Relaxed point defects in Tl2MgCl8 (C2/m)

Each is one defect in a periodic cell, named by the atoms that it adds and removes. Nearby atoms may have rearranged, and its site needn't be the most stable one. Unless it was free, the lattice is the bulk crystal's, which may come from another functional.

One Cl vacancy (Cl39Mg5Tl10, charge +1), relaxed in r2SCAN+rVV10:
54
Lattice="-8.0947 3.903 5.9857 -10.4675 0 -5.9801 -6.1874 -11.7089 0.0019" pbc="T T T"
Cl -12.507 -1.928 -4.567
Cl -15.464 -7.823 -4.531
Cl -12.429 -6.115 -4.48
Cl -9.466 -0.065 -4.425
Mg -11.609 -0.196 -3.207
Mg -11.392 -7.848 -2.988
Cl -13.423 -7.832 -1.555
Cl -10.422 -6.017 -1.554
Cl -19.623 -3.945 -1.56
Cl -10.376 -9.605 -1.522
Cl -19.522 -7.881 -1.526
Cl -16.525 -5.65 -1.547
Cl -7.304 -3.946 -1.473
Cl -13.428 -3.83 -1.472
Cl -16.619 -2.106 -1.524
Cl -4.276 -2.106 -1.545
Cl -10.444 -1.521 -1.498
Cl -13.383 0.214 -1.514
Cl -16.555 2.128 -1.529
Cl -7.294 -7.839 -1.399
Cl -7.32 0.053 -1.407
Tl -18.562 1.809 -0.086
Tl -12.31 -9.828 0.03
Tl -6.123 -9.677 0.004
Tl -6.172 -5.961 0.041
Tl -18.451 -5.891 -0.028
Tl -12.365 -5.764 -0.031
Tl -12.35 -2.028 0.037
Tl -18.586 -1.885 -0.013
Tl -6.208 -1.843 0.012
Tl -12.801 2.129 0.224
Cl -17.334 -7.951 1.247
Cl -11.228 -3.871 1.426
Cl -11.253 -7.775 1.54
Cl -14.297 -6.005 1.519
Cl -20.392 -5.821 1.508
Cl -5.11 -3.894 1.539
Cl -8.155 -2.103 1.54
Cl -14.332 -1.712 1.491
Cl -17.526 -0.01 1.457
Cl -5.032 -0.01 1.461
Cl -11.423 0.214 1.482
Cl -8.118 -5.719 1.583
Cl -17.449 -3.907 1.561
Cl -8.08 2.12 1.556
Cl -8.029 -9.872 1.66
Cl -14.639 1.8 1.781
Mg -13.279 -7.79 2.981
Mg -7.129 -3.882 2.973
Mg -13.392 -0.015 3.078
Cl -15.32 -7.796 4.446
Cl -12.344 -1.796 4.436
Cl -12.272 -6.037 4.455
Cl -9.216 -0.036 4.462

One Cl vacancy (Cl39Mg5Tl10, charge -1), loosely relaxed in r2SCAN+rVV10:
54
Lattice="-8.0947 3.903 5.9857 -10.4675 0 -5.9801 -6.1874 -11.7089 0.0019" pbc="T T T"
Cl -12.471 -2.031 -4.651
Cl -15.571 -7.786 -4.46
Cl -12.431 -5.936 -4.429
Cl -9.489 -0.101 -4.407
Cl -18.53 -9.961 -4.192
Mg -11.676 -0.367 -3.153
Mg -11.456 -7.78 -3.012
Mg -17.592 -3.892 -2.941
Cl -13.565 -0.287 -1.682
Cl -7.29 -3.88 -1.562
Cl -16.543 2.192 -1.596
Cl -10.459 -9.572 -1.527
Cl -13.464 -7.754 -1.521
Cl -19.74 -7.58 -1.544
Cl -10.406 -6.033 -1.543
Cl -16.597 -5.617 -1.48
Cl -19.632 -3.854 -1.534
Cl -13.426 -3.875 -1.453
Cl -16.6 -2.084 -1.535
Cl -4.258 -2.104 -1.541
Cl -10.421 -1.635 -1.524
Cl -7.35 0.053 -1.429
Cl -7.379 -7.88 -1.313
Tl -11.763 2.005 -0.308
Tl -18.485 1.802 -0.11
Tl -12.391 -9.814 0.015
Tl -18.604 -6.062 0.047
Tl -6.223 -5.913 0.016
Tl -12.348 -5.727 0.001
Tl -18.565 -1.906 0.006
Tl -6.199 -1.866 -0.035
Tl -6.177 -9.688 0.113
Tl -12.428 -1.956 0.052
Cl -11.214 -3.887 1.403
Cl -17.404 0.005 1.396
Cl -5.08 0.021 1.43
Cl -14.11 1.723 1.375
Cl -11.302 -7.782 1.548
Cl -20.596 -5.582 1.546
Cl -8.116 -2.116 1.521
Cl -8.168 2.188 1.535
Cl -14.293 -5.955 1.551
Cl -8.142 -5.667 1.556
Cl -17.526 -3.862 1.561
Cl -5.118 -3.883 1.565
Cl -14.395 -1.879 1.608
Cl -17.41 -7.526 1.664
Cl -11.233 -0.322 1.734
Mg -13.38 0.057 2.882
Mg -13.328 -7.728 3
Cl -9.148 -0.037 4.445
Cl -15.341 -7.785 4.493
Cl -12.357 -5.978 4.514
Cl -12.404 -1.783 4.493

One Mg vacancy (Cl40Mg4Tl10, charge -2), loosely relaxed in r2SCAN+rVV10:
54
Lattice="-8.0947 3.903 5.9857 -10.4675 0 -5.9801 -6.1874 -11.7089 0.0019" pbc="T T T"
Cl -15.52 -7.746 -4.528
Cl -12.534 -2.065 -4.504
Cl -12.394 -5.991 -4.441
Cl -9.434 0.014 -4.438
Mg -11.436 -7.777 -2.982
Mg -17.603 -3.931 -2.996
Cl -7.2 -3.905 -1.605
Cl -4.231 -2.095 -1.574
Cl -16.502 -9.643 -1.474
Cl -10.469 -9.585 -1.539
Cl -13.448 -7.784 -1.52
Cl -7.262 -7.788 -1.504
Cl -10.43 -6.049 -1.482
Cl -16.644 -5.716 -1.537
Cl -13.52 -3.961 -1.451
Cl -19.621 -3.9 -1.537
Cl -16.572 -2.181 -1.536
Cl -10.268 -2.04 -1.469
Cl -13.416 -0.011 -1.541
Cl -16.712 2.129 -1.454
Cl -19.776 -7.743 -1.439
Cl -7.334 0.001 -1.416
Tl -12.28 -1.951 -0.182
Tl -12.327 1.963 -0.189
Tl -6.183 -5.991 -0.06
Tl -12.402 -9.83 0.028
Tl -18.591 -5.985 0.028
Tl -6.168 -1.878 -0.025
Tl -18.541 -1.819 -0.018
Tl -12.39 -5.714 0.062
Tl -6.288 -9.757 0.184
Tl -18.618 1.944 0.194
Cl -17.355 -0.059 1.446
Cl -5.045 0 1.415
Cl -8.3 -9.665 1.471
Cl -17.54 -7.785 1.496
Cl -14.388 -6.065 1.537
Cl -8.141 -5.659 1.485
Cl -20.562 -5.623 1.543
Cl -17.511 -3.904 1.547
Cl -11.308 -3.919 1.507
Cl -5.122 -3.922 1.523
Cl -8.101 -2.122 1.541
Cl -14.188 -1.814 1.474
Cl -11.215 0.014 1.534
Cl -14.232 1.775 1.461
Cl -11.372 -7.802 1.607
Cl -8.151 2.096 1.575
Mg -13.254 -0.002 2.908
Mg -13.412 -7.802 3.081
Cl -15.451 -7.818 4.455
Cl -12.474 -5.993 4.516
Cl -12.278 -1.738 4.453
Cl -9.125 -0.019 4.494

One Mg vacancy (Cl40Mg4Tl10, charge -1, atomic moments summing to 0.8 μB), relaxed in r2SCAN+rVV10:
54
Lattice="-8.0947 3.903 5.9857 -10.4675 0 -5.9801 -6.1874 -11.7089 0.0019" pbc="T T T"
Cl -15.388 -7.728 -4.557
Cl -12.499 -1.904 -4.488
Cl -9.27 0.024 -4.487
Cl -12.375 -6.033 -4.433
Cl -18.409 -9.689 -4.058
Mg -11.397 -7.811 -2.969
Cl -16.858 -9.685 -1.925
Cl -16.635 -5.734 -1.558
Cl -7.23 -3.936 -1.568
Cl -4.248 -2.1 -1.561
Cl -10.43 -9.61 -1.499
Cl -13.442 -7.821 -1.532
Cl -10.416 -6.059 -1.49
Cl -13.515 -3.975 -1.476
Cl -19.624 -3.91 -1.539
Cl -16.582 -2.18 -1.528
Cl -10.342 -1.881 -1.491
Cl -13.604 0.005 -1.495
Cl -16.734 2.124 -1.478
Cl -19.855 -7.737 -1.423
Cl -7.369 0.023 -1.403
Cl -7.295 -7.93 -1.281
Tl -12.335 -1.976 -0.188
Tl -12.596 1.948 -0.172
Tl -12.401 -9.836 0.036
Tl -18.57 -5.964 0.004
Tl -6.162 -5.957 -0.032
Tl -12.381 -5.733 0.04
Tl -6.18 -1.864 -0.018
Tl -18.543 -1.831 -0.013
Tl -6.022 -9.756 0.17
Tl -18.601 1.922 0.194
Cl -17.477 -7.953 1.273
Cl -5.035 0.009 1.429
Cl -11.307 0.141 1.44
Cl -14.377 -6.064 1.517
Cl -8.12 -5.69 1.513
Cl -11.295 -3.904 1.453
Cl -5.112 -3.911 1.528
Cl -8.111 -2.12 1.538
Cl -14.212 -1.815 1.481
Cl -17.388 -0.063 1.469
Cl -11.345 -7.826 1.584
Cl -20.49 -5.706 1.579
Cl -17.479 -3.944 1.551
Cl -14.398 1.809 1.595
Cl -8.171 2.111 1.568
Mg -13.303 0.012 2.921
Mg -7.135 -3.92 2.984
Mg -13.393 -7.786 3.055
Cl -12.329 -5.953 4.374
Cl -12.307 -1.761 4.415
Cl -15.387 -7.673 4.542
Cl -9.158 -0.009 4.53

One Tl vacancy (Cl40Mg5Tl9, charge -3), loosely relaxed in r2SCAN+rVV10:
54
Lattice="-8.0947 3.903 5.9857 -10.4675 0 -5.9801 -6.1874 -11.7089 0.0019" pbc="T T T"
Cl -12.419 -6.071 -4.551
Cl -12.455 -1.661 -4.422
Cl -9.321 -0.129 -4.31
Cl -15.287 -7.827 -4.086
Mg -11.438 0.295 -3.212
Mg -11.43 -7.799 -2.991
Cl -7.571 -7.807 -1.891
Cl -7.376 -3.697 -1.676
Cl -10.444 -5.97 -1.584
Cl -19.614 -3.99 -1.646
Cl -16.665 -2.189 -1.562
Cl -4.219 -2.173 -1.577
Cl -13.407 0.106 -1.618
Cl -16.557 2.256 -1.553
Cl -13.413 -7.761 -1.509
Cl -16.592 -5.71 -1.533
Cl -13.478 -3.915 -1.459
Cl -10.458 -1.708 -1.535
Cl -16.586 -9.891 -1.44
Cl -10.456 -9.532 -1.447
Cl -19.668 -7.805 -1.442
Cl -7.274 -0.014 -1.363
Tl -18.601 -5.904 -0.053
Tl -18.592 -1.774 -0.091
Tl -6.198 -7.682 0.007
Tl -12.344 -5.759 0.036
Tl -6.204 -2.054 -0.011
Tl -12.371 -1.986 -0.047
Tl -18.558 2.126 0.005
Tl -12.354 -9.885 0.119
Tl -12.366 2.034 0.054
Cl -7.856 -5.828 1.287
Cl -7.936 -9.652 1.4
Cl -17.444 -7.75 1.447
Cl -11.27 -3.864 1.445
Cl -5.06 -0.054 1.446
Cl -17.497 0.066 1.369
Cl -14.338 -5.948 1.534
Cl -17.538 -3.897 1.506
Cl -14.342 -1.799 1.454
Cl -14.296 1.742 1.535
Cl -11.318 -7.671 1.631
Cl -20.486 -5.724 1.582
Cl -5.027 -3.704 1.624
Cl -8.193 -2.189 1.562
Cl -11.346 -0.061 1.642
Cl -8.1 2.233 1.558
Mg -7.115 -4.103 2.781
Mg -13.292 -7.475 3.238
Mg -13.368 -0.195 3.19
Cl -15.402 -7.902 4.355
Cl -9.212 0.115 4.541
Cl -12.523 -5.746 4.649
Cl -12.635 -1.927 4.668

One interstitial Cl atom (Cl41Mg5Tl10, charge +1), relaxed in r2SCAN+rVV10:
56
Lattice="-8.0947 3.903 5.9857 -10.4675 0 -5.9801 -6.1874 -11.7089 0.0019" pbc="T T T"
Cl -15.648 -7.793 -4.56
Cl -12.351 -1.709 -4.509
Cl -12.476 -6.01 -4.438
Cl -15.59 -11.237 -4.319
Mg -11.45 -7.765 -2.951
Mg -17.654 -3.902 -2.957
Mg -11.434 0.049 -2.969
Cl -16.511 -9.852 -1.578
Cl -4.27 -2.123 -1.556
Cl -10.388 -1.718 -1.571
Cl -13.406 0.033 -1.554
Cl -16.715 2.161 -1.594
Cl -10.44 -9.544 -1.493
Cl -13.48 -7.772 -1.525
Cl -7.416 -7.606 -1.538
Cl -10.461 -5.966 -1.538
Cl -16.69 -5.726 -1.484
Cl -19.71 -3.929 -1.548
Cl -7.218 -3.908 -1.548
Cl -13.514 -3.847 -1.489
Cl -16.666 -2.137 -1.497
Cl -19.754 -7.889 -1.303
Cl -7.306 0.055 -1.339
Tl -6.388 -9.476 -0.207
Tl -18.701 1.751 -0.203
Tl -18.632 -5.912 0.044
Tl -12.424 -5.725 -0.023
Tl -12.344 -2.045 -0.043
Tl -18.64 -1.933 0.006
Tl -6.179 -1.834 0.048
Tl -12.183 2.072 -0.015
Tl -12.37 -9.788 0.07
Tl -6.227 -5.856 0.079
Cl -11.217 -3.893 1.398
Cl -17.542 -0.002 1.361
Cl -14.291 1.314 1.358
Cl -8.147 -9.892 1.513
Cl -14.387 -5.934 1.507
Cl -8.158 -2.134 1.529
Cl -11.276 0.032 1.547
Cl -5.072 0.026 1.496
Cl -8.206 2.188 1.517
Cl -17.594 -7.819 1.576
Cl -11.344 -7.744 1.577
Cl -8.195 -5.679 1.578
Cl -20.57 -5.622 1.563
Cl -17.524 -3.906 1.577
Cl -5.127 -3.87 1.602
Cl -14.212 -1.909 1.615
Cl -15.851 2.899 1.574
Mg -13.419 -7.721 2.938
Mg -13.19 -0.188 3.148
Cl -15.436 -7.759 4.408
Cl -12.428 -5.969 4.438
Cl -9.299 -0.103 4.417
Cl -12.281 -1.884 4.595

One interstitial Cl atom (Cl41Mg5Tl10, charge -1), relaxed in r2SCAN+rVV10:
56
Lattice="-8.0947 3.903 5.9857 -10.4675 0 -5.9801 -6.1874 -11.7089 0.0019" pbc="T T T"
Cl -12.518 -6.694 -4.732
Cl -12.577 -1.141 -4.731
Cl -15.56 -7.859 -4.567
Cl -9.442 0.121 -4.387
Cl -11.265 -3.901 -3.796
Mg -11.478 -8.1 -2.989
Mg -11.52 0.259 -3.019
Cl -19.755 -4.174 -1.666
Cl -10.496 -6.245 -1.573
Cl -16.661 -5.824 -1.61
Cl -7.196 -3.897 -1.559
Cl -10.465 -1.572 -1.594
Cl -16.588 -9.814 -1.52
Cl -13.503 -7.927 -1.541
Cl -7.29 -7.703 -1.537
Cl -16.811 -2.353 -1.456
Cl -13.474 0.107 -1.457
Cl -10.465 -9.735 -1.387
Cl -19.756 -7.91 -1.417
Cl -13.614 -3.855 -1.388
Cl -4.186 -2.093 -1.396
Cl -16.8 2.343 -1.44
Cl -7.336 -0.033 -1.335
Tl -6.309 -9.675 -0.087
Tl -18.662 -5.927 -0.088
Tl -12.427 -5.791 -0.093
Tl -6.136 -5.959 0
Tl -12.344 -2.004 -0.046
Tl -12.437 -9.856 0.137
Tl -6.187 -1.898 0.08
Tl -12.294 2.101 0.087
Tl -18.485 -1.726 0.378
Tl -18.515 1.721 0.36
Cl -16.541 -0.007 0.82
Cl -11.153 -3.94 1.252
Cl -17.348 -7.711 1.403
Cl -8.16 -5.75 1.428
Cl -14.342 -5.941 1.462
Cl -8.196 -2.189 1.53
Cl -8.166 -9.566 1.605
Cl -11.38 -7.782 1.587
Cl -17.5 -4.065 1.615
Cl -5.148 -3.931 1.609
Cl -11.216 0.029 1.574
Cl -5.238 -0.011 1.645
Cl -8.227 2.175 1.599
Cl -20.476 -6.078 1.654
Cl -14.118 -1.875 1.676
Cl -14.158 1.877 1.72
Mg -13.429 -7.691 3.027
Mg -7.256 -4.017 2.994
Mg -13.195 0.022 3.076
Cl -15.475 -7.546 4.331
Cl -12.379 -5.893 4.418
Cl -12.22 -1.734 4.545
Cl -9.128 -0.004 4.666

One interstitial Mg atom (Cl40Mg6Tl10, charge +2), relaxed in r2SCAN+rVV10:
56
Lattice="-8.0947 3.903 5.9857 -10.4675 0 -5.9801 -6.1874 -11.7089 0.0019" pbc="T T T"
Cl -15.573 -7.821 -4.491
Cl -9.424 -0.143 -4.45
Cl -12.398 -5.778 -4.398
Cl -12.392 -2.03 -4.39
Mg -11.437 -7.769 -3.002
Mg -11.429 -3.903 -2.994
Mg -11.41 -0.041 -2.985
Cl -10.462 -5.777 -1.605
Cl -19.656 -3.852 -1.566
Cl -16.545 -2.076 -1.605
Cl -10.457 -2.029 -1.598
Cl -16.544 2.069 -1.615
Cl -16.595 -10.063 -1.484
Cl -10.414 -9.444 -1.511
Cl -19.642 -7.821 -1.469
Cl -13.423 -7.668 -1.537
Cl -16.62 -5.62 -1.485
Cl -13.446 -3.904 -1.517
Cl -7.276 -3.898 -1.543
Cl -4.233 -2.114 -1.542
Cl -13.409 -0.138 -1.535
Cl -7.278 0.011 -1.5
Cl -7.336 -7.815 -1.428
Tl -18.527 -1.924 -0.149
Tl -18.516 1.918 -0.136
Tl -12.368 -9.877 -0.026
Tl -6.202 -9.644 0.018
Tl -18.576 -5.956 0.001
Tl -6.197 -5.947 0.005
Tl -6.185 -1.863 -0.013
Tl -12.365 2.051 -0.002
Tl -12.426 -5.822 0.135
Tl -12.426 -1.983 0.143
Cl -11.272 -3.902 1.436
Cl -5.045 0.006 1.421
Cl -8.152 -10.071 1.51
Cl -17.484 -7.793 1.47
Cl -11.286 -7.744 1.539
Cl -8.149 -5.697 1.534
Cl -20.535 -5.556 1.487
Cl -5.108 -3.91 1.535
Cl -17.537 -3.768 1.53
Cl -8.141 -2.109 1.508
Cl -17.505 -0.003 1.514
Cl -14.321 1.715 1.483
Cl -8.125 2.173 1.475
Cl -14.394 -5.972 1.617
Cl -14.402 -1.83 1.605
Cl -11.291 -0.061 1.561
Mg -7.141 -3.904 2.943
Mg -13.329 -7.806 2.992
Mg -13.337 -0.003 3.036
Cl -15.376 -7.867 4.438
Cl -12.346 -6.077 4.507
Cl -12.337 -1.799 4.468
Cl -9.198 0.001 4.535

One interstitial Mg atom (Cl40Mg6Tl10, charge +1, atomic moments summing to 0.8 μB), relaxed in r2SCAN+rVV10:
56
Lattice="-8.0947 3.903 5.9857 -10.4675 0 -5.9801 -6.1874 -11.7089 0.0019" pbc="T T T"
Cl -15.569 -7.829 -4.489
Cl -9.435 -0.126 -4.472
Cl -12.421 -2.015 -4.386
Cl -12.413 -5.769 -4.336
Mg -11.437 -7.748 -3.015
Mg -11.425 -3.904 -2.994
Mg -11.414 -0.061 -2.973
Cl -16.465 -2.125 -1.696
Cl -10.435 -2.041 -1.654
Cl -10.429 -5.794 -1.604
Cl -19.651 -3.933 -1.626
Cl -13.426 -0.043 -1.565
Cl -16.547 2.092 -1.609
Cl -16.583 -10.063 -1.492
Cl -10.416 -9.45 -1.518
Cl -19.641 -7.814 -1.461
Cl -13.415 -7.683 -1.516
Cl -16.607 -5.663 -1.505
Cl -13.434 -3.976 -1.542
Cl -7.281 -3.886 -1.521
Cl -4.253 -2.104 -1.523
Cl -7.28 0.021 -1.5
Cl -7.318 -7.827 -1.425
Tl -18.5 -1.915 -0.197
Tl -18.542 1.902 -0.142
Tl -12.371 -9.861 -0.032
Tl -6.198 -9.658 0.027
Tl -18.569 -5.936 0.006
Tl -6.173 -5.949 -0.007
Tl -6.209 -1.861 -0.002
Tl -12.375 2.03 -0.007
Tl -12.402 -5.806 0.138
Tl -12.446 -1.993 0.193
Cl -5.063 0.017 1.416
Cl -8.152 -10.067 1.514
Cl -17.489 -7.801 1.462
Cl -11.283 -7.765 1.547
Cl -8.13 -5.704 1.514
Cl -20.55 -5.553 1.491
Cl -11.239 -3.994 1.507
Cl -5.101 -3.922 1.513
Cl -8.16 -2.118 1.516
Cl -17.512 0.068 1.536
Cl -14.337 1.759 1.504
Cl -8.128 2.161 1.481
Cl -14.397 -5.995 1.606
Cl -17.52 -3.861 1.563
Cl -11.293 0.028 1.624
Cl -14.482 -1.779 1.695
Mg -7.118 -3.919 2.945
Mg -13.331 -7.806 2.989
Mg -13.358 0.012 3.032
Cl -15.38 -7.848 4.431
Cl -12.347 -6.066 4.499
Cl -12.316 -1.788 4.462
Cl -9.236 0.087 4.47

One interstitial Tl atom (Cl40Mg5Tl11, charge +3), relaxed in r2SCAN+rVV10:
56
Lattice="-8.0947 3.903 5.9857 -10.4675 0 -5.9801 -6.1874 -11.7089 0.0019" pbc="T T T"
Cl -15.57 -7.824 -4.484
Cl -9.43 -0.173 -4.457
Cl -12.452 -5.845 -4.44
Cl -12.435 -1.957 -4.423
Mg -11.447 -7.862 -3.01
Tl -11.443 -3.903 -3
Mg -11.397 0.051 -2.974
Cl -16.519 -2.065 -1.66
Cl -16.513 2.043 -1.668
Cl -10.423 -5.844 -1.576
Cl -19.668 -3.86 -1.599
Cl -10.41 -1.969 -1.558
Cl -10.415 -9.466 -1.493
Cl -19.631 -7.85 -1.495
Cl -7.337 -7.811 -1.451
Cl -13.414 -7.64 -1.527
Cl -16.615 -5.603 -1.486
Cl -13.535 -3.905 -1.455
Cl -7.285 -3.893 -1.532
Cl -4.232 -2.1 -1.531
Cl -13.385 -0.161 -1.514
Cl -7.278 0.016 -1.505
Cl -16.582 -10.037 -1.446
Tl -18.503 -1.972 -0.226
Tl -18.473 1.962 -0.192
Tl -12.37 -9.903 -0.006
Tl -6.197 -9.617 0
Tl -18.584 -5.979 -0.038
Tl -6.193 -5.954 0
Tl -6.189 -1.856 -0.01
Tl -12.357 2.075 0.036
Tl -12.462 -5.867 0.193
Tl -12.448 -1.932 0.218
Cl -11.239 -3.903 1.342
Cl -5.042 -0.001 1.442
Cl -8.147 -10.052 1.494
Cl -17.495 -7.765 1.492
Cl -11.274 -7.745 1.55
Cl -8.151 -5.712 1.523
Cl -20.543 -5.584 1.453
Cl -5.098 -3.916 1.524
Cl -17.561 -3.738 1.51
Cl -8.147 -2.11 1.505
Cl -17.426 -0.005 1.456
Cl -14.327 1.7 1.485
Cl -8.135 2.199 1.462
Cl -11.28 -0.05 1.595
Cl -14.423 -5.949 1.668
Cl -14.431 -1.837 1.655
Mg -7.14 -3.92 2.907
Mg -13.327 -7.807 2.992
Mg -13.34 0.014 3.07
Cl -15.38 -7.868 4.431
Cl -12.334 -6.104 4.521
Cl -12.33 -1.796 4.471
Cl -9.236 0.005 4.633

One interstitial Tl atom (Cl40Mg5Tl11, charge +1), relaxed in r2SCAN+rVV10:
56
Lattice="-8.0947 3.903 5.9857 -10.4675 0 -5.9801 -6.1874 -11.7089 0.0019" pbc="T T T"
Cl -12.522 -6.55 -4.787
Cl -12.531 -1.311 -4.753
Cl -15.549 -7.782 -4.549
Cl -9.404 -0.02 -4.413
Tl -12.497 -3.93 -3.421
Mg -11.436 -7.973 -3.009
Mg -11.46 0.13 -2.994
Cl -10.607 -5.938 -1.671
Cl -19.628 -3.998 -1.65
Cl -10.646 -1.894 -1.653
Cl -16.62 -5.713 -1.597
Cl -16.633 -2.075 -1.625
Cl -16.568 -9.99 -1.463
Cl -19.65 -7.839 -1.504
Cl -13.454 -7.817 -1.539
Cl -7.294 -7.828 -1.536
Cl -7.273 -3.848 -1.539
Cl -4.236 -2.045 -1.523
Cl -13.472 0.021 -1.52
Cl -7.33 0.027 -1.456
Cl -16.545 2.064 -1.528
Cl -10.385 -9.559 -1.45
Cl -13.934 -3.89 -0.882
Tl -6.207 -5.974 -0.085
Tl -18.546 -1.967 -0.089
Tl -12.393 -9.849 0.008
Tl -6.182 -9.654 -0.027
Tl -18.557 -5.976 -0.046
Tl -6.209 -1.822 -0.012
Tl -18.515 1.939 -0.045
Tl -12.368 2.069 0.01
Tl -12.388 -5.819 0.115
Tl -12.431 -1.957 0.143
Cl -17.355 -7.807 1.392
Cl -8.14 -5.701 1.442
Cl -11.209 -3.88 1.409
Cl -17.557 -0.028 1.44
Cl -17.484 -3.922 1.523
Cl -5.108 -3.898 1.516
Cl -8.153 -2.127 1.512
Cl -5.108 0.012 1.484
Cl -14.314 1.848 1.542
Cl -8.089 -9.724 1.577
Cl -11.239 -7.785 1.551
Cl -20.439 -5.941 1.592
Cl -14.397 -1.662 1.641
Cl -11.285 0.003 1.576
Cl -8.102 2.116 1.581
Cl -14.31 -6.073 1.655
Mg -7.148 -3.944 2.924
Mg -13.238 -7.822 3.031
Mg -13.331 0.093 3.028
Cl -15.304 -7.766 4.383
Cl -12.326 -1.738 4.436
Cl -12.264 -6.054 4.524
Cl -9.308 0.008 4.691

One interstitial Tl atom (Cl40Mg5Tl11, charge +2, atomic moments summing to 0.9 μB), relaxed in r2SCAN+rVV10:
56
Lattice="-8.0947 3.903 5.9857 -10.4675 0 -5.9801 -6.1874 -11.7089 0.0019" pbc="T T T"
Cl -12.491 -6.07 -4.552
Cl -15.571 -7.814 -4.52
Cl -12.477 -1.728 -4.528
Cl -9.439 -0.091 -4.458
Mg -11.474 -7.899 -3.025
Tl -11.541 -3.899 -3.031
Mg -11.439 0.098 -2.989
Cl -16.586 -2.096 -1.664
Cl -19.683 -3.901 -1.616
Cl -16.567 2.072 -1.648
Cl -16.623 -9.946 -1.481
Cl -10.457 -9.562 -1.528
Cl -19.688 -7.841 -1.496
Cl -7.337 -7.808 -1.473
Cl -13.463 -7.714 -1.543
Cl -10.457 -6.024 -1.516
Cl -16.651 -5.662 -1.53
Cl -7.314 -3.889 -1.539
Cl -4.273 -2.086 -1.533
Cl -10.447 -1.782 -1.489
Cl -13.439 -0.085 -1.517
Cl -7.337 0.003 -1.495
Cl -13.683 -3.896 -1.264
Tl -18.554 -1.959 -0.198
Tl -18.522 1.955 -0.155
Tl -12.42 -9.885 -0.023
Tl -6.205 -9.632 -0.021
Tl -18.606 -5.978 -0.044
Tl -6.209 -5.951 -0.015
Tl -6.228 -1.852 -0.008
Tl -12.399 2.074 0.023
Tl -12.454 -5.859 0.152
Tl -12.44 -1.935 0.186
Cl -17.37 -0.01 1.301
Cl -11.247 -3.907 1.369
Cl -5.097 0.01 1.438
Cl -8.157 -9.928 1.503
Cl -17.497 -7.776 1.473
Cl -11.307 -7.79 1.542
Cl -20.565 -5.685 1.47
Cl -8.167 -5.717 1.503
Cl -5.12 -3.912 1.523
Cl -17.565 -3.817 1.495
Cl -8.181 -2.119 1.506
Cl -14.358 1.755 1.506
Cl -8.174 2.159 1.48
Cl -14.417 -5.997 1.634
Cl -14.416 -1.798 1.648
Cl -11.312 -0.001 1.598
Mg -7.166 -3.932 2.912
Mg -13.348 -7.816 2.981
Mg -13.369 0.031 3.05
Cl -15.393 -7.828 4.415
Cl -12.343 -6.079 4.483
Cl -12.349 -1.774 4.459
Cl -9.285 0.013 4.61

Cl in place of one Mg atom (Cl41Mg4Tl10, charge +1), relaxed in r2SCAN+rVV10:
55
Lattice="-8.0947 3.903 5.9857 -10.4675 0 -5.9801 -6.1874 -11.7089 0.0019" pbc="T T T"
Cl -8.897 0.011 -4.868
Cl -18.426 -10.074 -4.373
Cl -15.493 -7.869 -4.449
Cl -12.436 -6.042 -4.437
Cl -12.254 -1.621 -4.396
Mg -11.391 -7.844 -3.014
Cl -11.414 -0.011 -2.994
Cl -10.401 -9.646 -1.579
Cl -13.43 -7.813 -1.607
Cl -10.394 -6.008 -1.613
Cl -10.595 -1.658 -1.588
Cl -10.577 1.612 -1.565
Cl -19.683 -7.855 -1.477
Cl -16.598 -5.658 -1.538
Cl -19.65 -3.884 -1.524
Cl -13.543 -3.844 -1.527
Cl -16.667 -2.056 -1.502
Cl -7.32 -3.937 -1.398
Cl -4.241 -2.162 -1.441
Cl -7.352 -0.019 -1.439
Cl -7.327 -7.971 -1.2
Cl -13.926 -0.014 -1.121
Tl -12.357 -9.862 -0.051
Tl -5.796 -9.716 -0.076
Tl -12.36 -5.739 -0.115
Tl -18.198 1.923 -0.09
Tl -18.53 -5.965 -0.026
Tl -6.215 -1.85 0.045
Tl -18.599 -1.843 0.034
Tl -6.21 -5.969 0.122
Tl -12.749 -1.997 0.073
Tl -12.714 1.983 0.085
Cl -11.24 -3.753 1.216
Cl -17.429 -7.972 1.298
Cl -11.243 -7.778 1.39
Cl -14.307 -5.983 1.416
Cl -5.027 0.015 1.427
Cl -8.141 2.158 1.438
Cl -20.466 -5.736 1.504
Cl -17.478 -3.921 1.531
Cl -11.483 -0.029 1.534
Cl -17.439 0.052 1.479
Cl -8.175 -5.698 1.615
Cl -5.137 -3.893 1.609
Cl -8.169 -2.066 1.573
Cl -14.473 1.813 1.842
Cl -14.496 -1.908 1.856
Mg -13.254 -7.763 2.838
Mg -7.176 -3.86 3.015
Mg -13.402 -0.047 3.138
Cl -12.156 -5.9 4.119
Cl -5.984 2.085 4.123
Cl -15.166 -7.78 4.452
Cl -12.36 -1.83 4.574
Cl -9.232 0.181 4.707
